Relaxed structures from a DFT study of SiH2(NMe2)2 adsorbed on Ru(0001), with a full layer of H in fcc hollows

They can include metastable forms and reference structures, such as a clean host or a free molecule. Learned potentials proposed many of the starting structures, and made any amorphous part.

A slab (C4H30N2Ru64Si), relaxed in r2SCAN+rVV10 with the first 32 atoms held:
101
Lattice="10.788 0 0 -5.394 9.3427 0 0 0 28" pbc="T T F"
Ru 0 1.557 5
Ru 2.697 1.557 5
Ru 5.394 1.557 5
Ru 8.091 1.557 5
Ru -1.349 3.893 5
Ru 1.349 3.893 5
Ru 4.045 3.893 5
Ru 6.743 3.893 5
Ru -2.697 6.229 5
Ru 0 6.229 5
Ru 2.697 6.229 5
Ru 5.394 6.229 5
Ru -4.045 8.564 5
Ru -1.349 8.564 5
Ru 1.349 8.564 5
Ru 4.045 8.564 5
Ru 1.349 0.779 7.126
Ru 4.045 0.779 7.126
Ru 6.743 0.779 7.126
Ru 9.44 0.779 7.126
Ru 0 3.114 7.126
Ru 2.697 3.114 7.126
Ru 5.394 3.114 7.126
Ru 8.091 3.114 7.126
Ru -1.349 5.45 7.126
Ru 1.349 5.45 7.126
Ru 4.045 5.45 7.126
Ru 6.743 5.45 7.126
Ru -2.697 7.786 7.126
Ru 0 7.786 7.126
Ru 2.697 7.786 7.126
Ru 5.394 7.786 7.126
Ru 0.007 1.554 9.237
Ru 2.701 1.554 9.237
Ru 5.398 1.554 9.232
Ru 8.096 1.556 9.229
Ru -1.345 3.891 9.229
Ru 1.354 3.889 9.231
Ru 4.05 3.89 9.232
Ru 6.747 3.89 9.23
Ru -2.693 6.225 9.229
Ru 0.004 6.226 9.23
Ru 2.703 6.225 9.232
Ru 5.4 6.226 9.229
Ru -4.04 8.564 9.238
Ru -1.344 8.562 9.232
Ru 1.354 8.562 9.232
Ru 4.051 8.561 9.232
Ru 4.055 0.773 11.335
Ru 6.749 0.775 11.336
Ru 9.446 0.774 11.336
Ru 0.009 3.113 11.337
Ru 2.704 3.113 11.336
Ru 5.403 3.111 11.336
Ru 8.097 3.11 11.335
Ru -1.342 5.445 11.335
Ru 1.356 5.446 11.337
Ru 4.053 5.446 11.337
Ru 6.75 5.445 11.335
Ru -2.686 7.782 11.336
Ru 0.007 7.782 11.336
Ru 2.705 7.782 11.337
Ru 5.399 7.78 11.336
Ru 1.355 0.774 11.356
H -1.337 2.336 12.364
H 4.062 2.334 12.361
H 6.753 2.33 12.375
H 1.342 2.359 12.361
H -2.687 4.665 12.373
H 0.009 4.665 12.375
H 2.71 4.677 12.372
H 5.404 4.665 12.375
H -4.031 7.002 12.363
H -1.339 7.002 12.375
H 1.358 7.001 12.372
H 4.053 6.998 12.374
H -2.672 9.311 12.363
H 0.02 9.333 12.372
H 2.702 9.336 12.373
H 5.382 9.325 12.358
H 9.92 0.89 14.408
H 5.753 8.137 14.399
H 3.749 0.714 14.603
H 2.488 2.893 14.564
N 1.192 0.687 14.767
H -0.021 2.4 14.757
H -3.306 8.132 14.762
C -0.079 1.342 15.022
C -4.258 8.601 15.019
Si 2.653 1.544 15.155
H -0.387 1.258 16.075
H -4.492 8.373 16.07
N 3.034 1.802 16.808
H 2.059 3.653 16.909
H 4.088 0.003 17.001
C 3.642 0.776 17.629
C 2.468 2.892 17.576
H 1.663 2.555 18.245
H 3.237 3.366 18.197
H 2.916 0.293 18.299
H 4.436 1.202 18.255

A slab (C4H30N2Ru64Si), relaxed in r2SCAN+rVV10 with the first 32 atoms held:
101
Lattice="10.788 0 0 -5.394 9.3427 0 0 0 28" pbc="T T F"
Ru 0 1.557 5
Ru 2.697 1.557 5
Ru 5.394 1.557 5
Ru 8.091 1.557 5
Ru -1.349 3.893 5
Ru 1.349 3.893 5
Ru 4.045 3.893 5
Ru 6.743 3.893 5
Ru -2.697 6.229 5
Ru 0 6.229 5
Ru 2.697 6.229 5
Ru 5.394 6.229 5
Ru -4.045 8.564 5
Ru -1.349 8.564 5
Ru 1.349 8.564 5
Ru 4.045 8.564 5
Ru 1.349 0.779 7.126
Ru 4.045 0.779 7.126
Ru 6.743 0.779 7.126
Ru 9.44 0.779 7.126
Ru 0 3.114 7.126
Ru 2.697 3.114 7.126
Ru 5.394 3.114 7.126
Ru 8.091 3.114 7.126
Ru -1.349 5.45 7.126
Ru 1.349 5.45 7.126
Ru 4.045 5.45 7.126
Ru 6.743 5.45 7.126
Ru -2.697 7.786 7.126
Ru 0 7.786 7.126
Ru 2.697 7.786 7.126
Ru 5.394 7.786 7.126
Ru 0.007 1.554 9.234
Ru 2.7 1.554 9.238
Ru 5.399 1.555 9.228
Ru 8.096 1.556 9.23
Ru -1.344 3.89 9.23
Ru 1.354 3.891 9.233
Ru 4.051 3.889 9.228
Ru 6.748 3.89 9.236
Ru -2.693 6.226 9.23
Ru 0.005 6.226 9.232
Ru 2.702 6.226 9.232
Ru 5.4 6.225 9.228
Ru -4.04 8.564 9.235
Ru -1.343 8.562 9.233
Ru 1.354 8.562 9.232
Ru 4.05 8.562 9.233
Ru 1.354 0.774 11.343
Ru 4.056 0.776 11.338
Ru 6.748 0.777 11.335
Ru 9.449 0.776 11.336
Ru 0.007 3.111 11.338
Ru 2.707 3.112 11.338
Ru 5.4 3.11 11.337
Ru 8.102 3.109 11.339
Ru -1.343 5.446 11.336
Ru 1.357 5.447 11.338
Ru 4.053 5.445 11.335
Ru 6.75 5.448 11.339
Ru -2.689 7.781 11.336
Ru 0.009 7.782 11.338
Ru 2.703 7.781 11.335
Ru 5.404 7.78 11.336
H 8.099 0.008 12.356
H -1.326 2.328 12.38
H 4.047 2.325 12.379
H 6.753 2.333 12.372
H 1.358 2.377 12.361
H -2.689 4.666 12.375
H 0.009 4.665 12.373
H 2.711 4.669 12.375
H 5.405 4.666 12.373
H -4.04 7.013 12.38
H -1.336 7 12.373
H 1.352 6.998 12.375
H 4.065 6.994 12.361
H -2.655 9.326 12.358
H 0.012 9.336 12.377
H 5.353 9.3 12.357
H 1.229 0.792 14.053
H 2.96 8.169 14.286
H 7.872 1.277 14.558
H -2.601 8.494 14.594
H 4.474 7.538 14.953
C 3.67 8.255 15.12
N 9.593 0.254 15.224
Si 0.486 0.597 15.336
H -3.024 6.947 15.343
C 8.567 1.26 15.408
H 9.013 2.252 15.496
C -2.888 8.021 15.534
H 3.133 7.97 16.036
H 0.53 1.896 16.07
N -4.102 8.616 16.051
H -2.052 8.131 16.238
H 7.978 1.064 16.315
H 6.028 6.962 17.184
C -4.55 8.034 17.298
H 5.321 8.519 17.638
H -3.794 8.143 18.087

A slab (C4H30N2Ru64Si), relaxed in r2SCAN+rVV10 with the first 32 atoms held:
101
Lattice="10.788 0 0 -5.394 9.3427 0 0 0 28" pbc="T T F"
Ru 0 1.557 5
Ru 2.697 1.557 5
Ru 5.394 1.557 5
Ru 8.091 1.557 5
Ru -1.349 3.893 5
Ru 1.349 3.893 5
Ru 4.045 3.893 5
Ru 6.743 3.893 5
Ru -2.697 6.229 5
Ru 0 6.229 5
Ru 2.697 6.229 5
Ru 5.394 6.229 5
Ru -4.045 8.564 5
Ru -1.349 8.564 5
Ru 1.349 8.564 5
Ru 4.045 8.564 5
Ru 1.349 0.779 7.126
Ru 4.045 0.779 7.126
Ru 6.743 0.779 7.126
Ru 9.44 0.779 7.126
Ru 0 3.114 7.126
Ru 2.697 3.114 7.126
Ru 5.394 3.114 7.126
Ru 8.091 3.114 7.126
Ru -1.349 5.45 7.126
Ru 1.349 5.45 7.126
Ru 4.045 5.45 7.126
Ru 6.743 5.45 7.126
Ru -2.697 7.786 7.126
Ru 0 7.786 7.126
Ru 2.697 7.786 7.126
Ru 5.394 7.786 7.126
Ru 0.005 1.555 9.23
Ru 2.702 1.554 9.232
Ru 5.4 1.554 9.231
Ru 8.096 1.554 9.231
Ru -1.344 3.891 9.236
Ru 1.353 3.89 9.234
Ru 4.051 3.89 9.232
Ru 6.747 3.89 9.232
Ru -2.691 6.225 9.235
Ru 0.004 6.226 9.235
Ru 2.702 6.226 9.23
Ru 5.399 6.227 9.23
Ru -4.041 8.561 9.231
Ru -1.344 8.562 9.232
Ru 1.354 8.561 9.23
Ru 4.051 8.561 9.233
Ru 1.354 0.775 11.336
Ru 4.053 0.775 11.336
Ru 6.749 0.775 11.336
Ru 9.447 0.775 11.337
Ru 0.008 3.107 11.335
Ru 2.705 3.11 11.338
Ru 5.401 3.11 11.336
Ru 8.099 3.107 11.337
Ru -1.343 5.447 11.349
Ru 1.359 5.446 11.335
Ru 4.051 5.447 11.336
Ru 6.75 5.446 11.337
Ru -2.689 7.781 11.337
Ru 0.01 7.783 11.336
Ru 2.704 7.781 11.337
Ru 5.402 7.781 11.338
H 0.022 4.658 12.346
H 2.706 0 12.37
H 1.365 2.328 12.374
H 4.056 2.33 12.374
H 6.753 2.331 12.375
H 9.44 2.332 12.373
H 2.712 4.661 12.374
H 5.399 4.664 12.37
H 8.087 4.65 12.355
H -4.034 6.999 12.373
H -1.331 7.022 12.355
H 1.353 7.011 12.371
H 4.055 7.002 12.374
H -5.384 9.337 12.375
H 0.009 9.336 12.375
H 2.708 9.336 12.372
H -2.493 7.467 14.444
H 7.131 5.332 14.458
H 0.939 5.641 14.624
H -0.267 3.433 14.665
H -0.771 7.528 14.843
H 8.016 3.855 14.859
N -1.613 5.604 14.858
C 7.92 4.917 15.098
C -1.715 7.034 15.086
Si -0.121 4.797 15.223
H 7.585 5.014 16.142
H -1.977 7.271 16.129
N 0.322 4.589 16.869
H 1.355 6.407 16.977
H -0.631 2.734 17.052
C 0.935 5.649 17.641
C -0.217 3.521 17.684
H 0.569 3.076 18.306
H 1.751 5.254 18.259
H 0.22 6.143 18.314
H -1.013 3.871 18.358

A slab (C4H30N2Ru64Si), relaxed in r2SCAN+rVV10 with the first 32 atoms held:
101
Lattice="10.788 0 0 -5.394 9.3427 0 0 0 28" pbc="T T F"
Ru 0 1.557 5
Ru 2.697 1.557 5
Ru 5.394 1.557 5
Ru 8.091 1.557 5
Ru -1.349 3.893 5
Ru 1.349 3.893 5
Ru 4.045 3.893 5
Ru 6.743 3.893 5
Ru -2.697 6.229 5
Ru 0 6.229 5
Ru 2.697 6.229 5
Ru 5.394 6.229 5
Ru -4.045 8.564 5
Ru -1.349 8.564 5
Ru 1.349 8.564 5
Ru 4.045 8.564 5
Ru 1.349 0.779 7.126
Ru 4.045 0.779 7.126
Ru 6.743 0.779 7.126
Ru 9.44 0.779 7.126
Ru 0 3.114 7.126
Ru 2.697 3.114 7.126
Ru 5.394 3.114 7.126
Ru 8.091 3.114 7.126
Ru -1.349 5.45 7.126
Ru 1.349 5.45 7.126
Ru 4.045 5.45 7.126
Ru 6.743 5.45 7.126
Ru -2.697 7.786 7.126
Ru 0 7.786 7.126
Ru 2.697 7.786 7.126
Ru 5.394 7.786 7.126
Ru 0.012 1.557 9.22
Ru 2.701 1.554 9.247
Ru 8.092 1.56 9.228
Ru -1.343 3.898 9.204
Ru 1.349 3.89 9.225
Ru -2.694 6.224 9.218
Ru 0.002 6.228 9.228
Ru 2.698 6.217 9.221
Ru 5.399 6.226 9.229
Ru -4.033 8.569 9.222
Ru -1.351 8.568 9.234
Ru 1.339 8.566 9.225
Ru 4.048 8.559 9.226
Ru 5.39 1.557 9.25
Ru 4.055 3.883 9.251
Ru 6.726 3.88 9.267
Ru 1.313 0.746 11.326
Ru 9.455 0.778 11.32
Ru -0.023 3.12 11.316
Ru 8.115 3.127 11.33
Ru -1.347 5.444 11.319
Ru 1.365 5.438 11.34
Ru 4.044 5.454 11.339
Ru 6.747 5.453 11.338
Ru -2.71 7.756 11.323
Ru 0.005 7.791 11.344
Ru 2.715 7.788 11.304
Ru 5.407 7.787 11.325
Ru 6.799 0.74 11.37
Ru 2.695 3.149 11.405
Ru 5.403 3.167 11.397
Ru 4.018 0.738 11.517
H 5.441 1.498 12.146
H 1.232 2.315 12.284
H 1.259 6.931 12.343
H 4.088 7.019 12.346
H -2.837 9.222 12.334
H 8.181 0.011 12.38
H -1.33 2.339 12.372
H 6.987 2.306 12.379
H 0.036 4.659 12.377
H 8.084 4.655 12.385
H 5.399 4.808 12.374
H -4.035 7 12.38
H -1.34 7.028 12.376
H 5.382 9.338 12.38
H 2.686 5.247 12.487
H 0.653 8.91 12.517
H 2.705 3.46 13.089
H 4.2 0.478 13.165
Si 3.489 2.05 13.446
N 4.929 2.843 14.095
H 6.083 1.081 14.285
H 4.011 4.736 14.291
N 2.398 1.497 14.653
H 1.295 3.293 14.704
H 0.318 1.824 14.815
C 5.916 2.029 14.798
H 6.872 2.56 14.84
C 4.733 4.103 14.807
H -2.188 8.898 14.769
H 5.68 4.65 14.857
H -3.952 8.968 14.854
C 1.27 2.284 15.119
C 2.367 0.137 15.155
H 5.588 1.818 15.825
H 4.38 3.923 15.832
H 1.276 2.364 16.213
H 2.422 0.125 16.251

A slab (C4H30N2Ru64Si), relaxed in rev-vdW-DF2 with the first 32 atoms held:
101
Lattice="10.8452 0 0 -5.4226 9.3922 0 0 0 28.1484" pbc="T T F"
Ru 0 1.565 5.027
Ru 2.711 1.565 5.027
Ru 5.423 1.565 5.027
Ru 8.134 1.565 5.027
Ru -1.356 3.914 5.027
Ru 1.356 3.914 5.027
Ru 4.066 3.914 5.027
Ru 6.779 3.914 5.027
Ru -2.711 6.262 5.027
Ru 0 6.262 5.027
Ru 2.711 6.262 5.027
Ru 5.423 6.262 5.027
Ru -4.066 8.609 5.027
Ru -1.356 8.609 5.027
Ru 1.356 8.609 5.027
Ru 4.066 8.609 5.027
Ru 1.356 0.783 7.164
Ru 4.066 0.783 7.164
Ru 6.779 0.783 7.164
Ru 9.49 0.783 7.164
Ru 0 3.131 7.164
Ru 2.711 3.131 7.164
Ru 5.423 3.131 7.164
Ru 8.134 3.131 7.164
Ru -1.356 5.479 7.164
Ru 1.356 5.479 7.164
Ru 4.066 5.479 7.164
Ru 6.779 5.479 7.164
Ru -2.711 7.827 7.164
Ru 0 7.827 7.164
Ru 2.711 7.827 7.164
Ru 5.423 7.827 7.164
Ru 0.007 1.562 9.284
Ru 2.716 1.563 9.284
Ru 5.427 1.562 9.28
Ru 8.139 1.564 9.278
Ru -1.351 3.911 9.279
Ru 1.361 3.91 9.28
Ru 4.072 3.91 9.28
Ru 6.783 3.91 9.28
Ru -2.707 6.258 9.278
Ru 0.005 6.258 9.28
Ru 2.717 6.258 9.28
Ru 5.428 6.258 9.278
Ru -4.062 8.609 9.285
Ru -1.351 8.607 9.28
Ru 1.361 8.607 9.28
Ru 4.072 8.607 9.28
Ru 1.362 0.778 11.411
Ru 4.076 0.778 11.393
Ru 6.784 0.779 11.396
Ru 9.496 0.778 11.395
Ru 0.009 3.129 11.396
Ru 2.718 3.129 11.395
Ru 5.431 3.128 11.395
Ru 8.14 3.127 11.395
Ru -1.35 5.475 11.395
Ru 1.363 5.475 11.396
Ru 4.073 5.474 11.396
Ru 6.785 5.474 11.394
Ru -2.702 7.823 11.394
Ru 0.006 7.823 11.395
Ru 2.719 7.823 11.396
Ru 5.428 7.822 11.395
H -1.343 2.347 12.434
H 4.079 2.346 12.432
H 6.787 2.343 12.443
H 1.355 2.364 12.435
H -2.702 4.69 12.442
H 0.009 4.69 12.442
H 2.722 4.696 12.442
H 5.432 4.691 12.442
H -4.053 7.041 12.432
H -1.347 7.04 12.443
H 1.364 7.039 12.44
H 4.074 7.037 12.442
H -2.693 9.367 12.431
H 0.017 9.384 12.441
H 2.717 9.387 12.441
H 5.417 9.379 12.429
H 9.971 0.914 14.522
H 5.734 8.158 14.499
H 3.748 0.626 14.682
H 2.515 2.838 14.773
N 1.179 0.641 14.935
H 0.014 2.399 14.944
H -3.378 8.111 14.908
C -0.083 1.327 15.174
C -4.335 8.597 15.152
Si 2.681 1.457 15.303
H -0.427 1.22 16.223
H -4.601 8.348 16.2
N 3.133 1.627 16.963
H -1.197 9.222 17.004
H 2.133 3.462 17.205
C 3.772 0.55 17.699
C 2.559 2.653 17.815
H 3.06 0.001 18.348
H 4.574 0.946 18.349
H 1.756 2.258 18.47
H 3.333 3.093 18.471

A slab (C4H30N2Ru64Si), relaxed in vdW-DF2 with the first 32 atoms held:
101
Lattice="11.1785 0 0 -5.5893 9.6809 0 0 0 29.0136" pbc="T T F"
Ru 0 1.613 5.181
Ru 2.795 1.613 5.181
Ru 5.589 1.613 5.181
Ru 8.384 1.613 5.181
Ru -1.398 4.034 5.181
Ru 1.398 4.034 5.181
Ru 4.191 4.034 5.181
Ru 6.987 4.034 5.181
Ru -2.795 6.455 5.181
Ru 0 6.455 5.181
Ru 2.795 6.455 5.181
Ru 5.589 6.455 5.181
Ru -4.191 8.874 5.181
Ru -1.398 8.874 5.181
Ru 1.398 8.874 5.181
Ru 4.191 8.874 5.181
Ru 1.398 0.807 7.384
Ru 4.191 0.807 7.384
Ru 6.987 0.807 7.384
Ru 9.782 0.807 7.384
Ru 0 3.227 7.384
Ru 2.795 3.227 7.384
Ru 5.589 3.227 7.384
Ru 8.384 3.227 7.384
Ru -1.398 5.647 7.384
Ru 1.398 5.647 7.384
Ru 4.191 5.647 7.384
Ru 6.987 5.647 7.384
Ru -2.795 8.068 7.384
Ru 0 8.068 7.384
Ru 2.795 8.068 7.384
Ru 5.589 8.068 7.384
Ru 0.007 1.61 9.568
Ru 2.8 1.61 9.568
Ru 5.595 1.61 9.565
Ru 8.389 1.611 9.564
Ru -1.393 4.031 9.564
Ru 1.403 4.03 9.565
Ru 4.197 4.031 9.565
Ru 6.992 4.031 9.566
Ru -2.789 6.45 9.564
Ru 0.005 6.451 9.565
Ru 2.8 6.451 9.566
Ru 5.595 6.45 9.564
Ru -4.186 8.872 9.569
Ru -1.392 8.871 9.565
Ru 1.403 8.871 9.566
Ru 4.197 8.871 9.566
Ru 4.2 0.802 11.743
Ru 6.992 0.804 11.747
Ru 9.787 0.803 11.745
Ru 0.007 3.225 11.746
Ru 2.801 3.226 11.744
Ru 5.596 3.224 11.747
Ru 8.39 3.223 11.746
Ru -1.392 5.644 11.746
Ru 1.404 5.643 11.747
Ru 4.198 5.643 11.748
Ru 6.993 5.643 11.746
Ru -2.786 8.064 11.746
Ru 0.006 8.064 11.747
Ru 2.801 8.064 11.746
Ru 5.594 8.062 11.745
Ru 1.403 0.803 11.756
H -1.387 2.418 12.766
H 1.395 2.433 12.759
H 4.199 2.417 12.764
H 6.993 2.417 12.771
H -2.789 4.836 12.77
H 0.006 4.835 12.772
H 2.802 4.842 12.77
H 5.595 4.837 12.771
H -4.183 7.261 12.766
H -1.392 7.258 12.772
H 1.403 7.257 12.769
H 4.198 7.256 12.771
H -2.78 9.665 12.76
H 0.011 9.676 12.771
H 2.799 9.678 12.77
H 5.583 9.67 12.757
H 10.305 0.906 15.034
H 5.967 8.465 15.036
H 3.75 0.746 15.268
H 2.481 2.903 15.252
N 1.183 0.688 15.499
H -0.05 2.409 15.474
H -3.499 8.458 15.481
C -0.122 1.343 15.702
C -4.467 8.911 15.705
Si 2.665 1.564 15.847
H -0.488 1.229 16.735
H -4.746 8.649 16.738
N 3.105 1.837 17.509
H 4.213 0.048 17.688
H 2.072 3.674 17.655
C 3.739 0.794 18.328
C 2.491 2.907 18.309
H 3.015 0.279 18.978
H 4.512 1.229 18.972
H 1.685 2.531 18.958
H 3.24 3.382 18.953
